Relaxed crystal structures

Ti5Cu3 (P4/mmm), relaxed in r2SCAN:
{"group": "P4/mmm", "cell": {"a": 2.945, "c": 13.839}, "sites": [["Ti", "1a", 0, 0, 0], ["Ti", "2g", 0, 0, 0.2416], ["Ti", "2h", 0.5, 0.5, 0.3766], ["Cu", "1b", 0, 0, 0.5], ["Cu", "2h", 0.5, 0.5, 0.124]]}

Sc3Ni2 (P4/mbm), relaxed in r2SCAN:
{"group": "P4/mbm", "cell": {"a": 6.898, "c": 3.733}, "sites": [["Sc", "2a", 0, 0, 0], ["Sc", "4h", 0.1648, 0.6648, 0.5], ["Ni", "4g", 0.3719, 0.8719, 0]]}
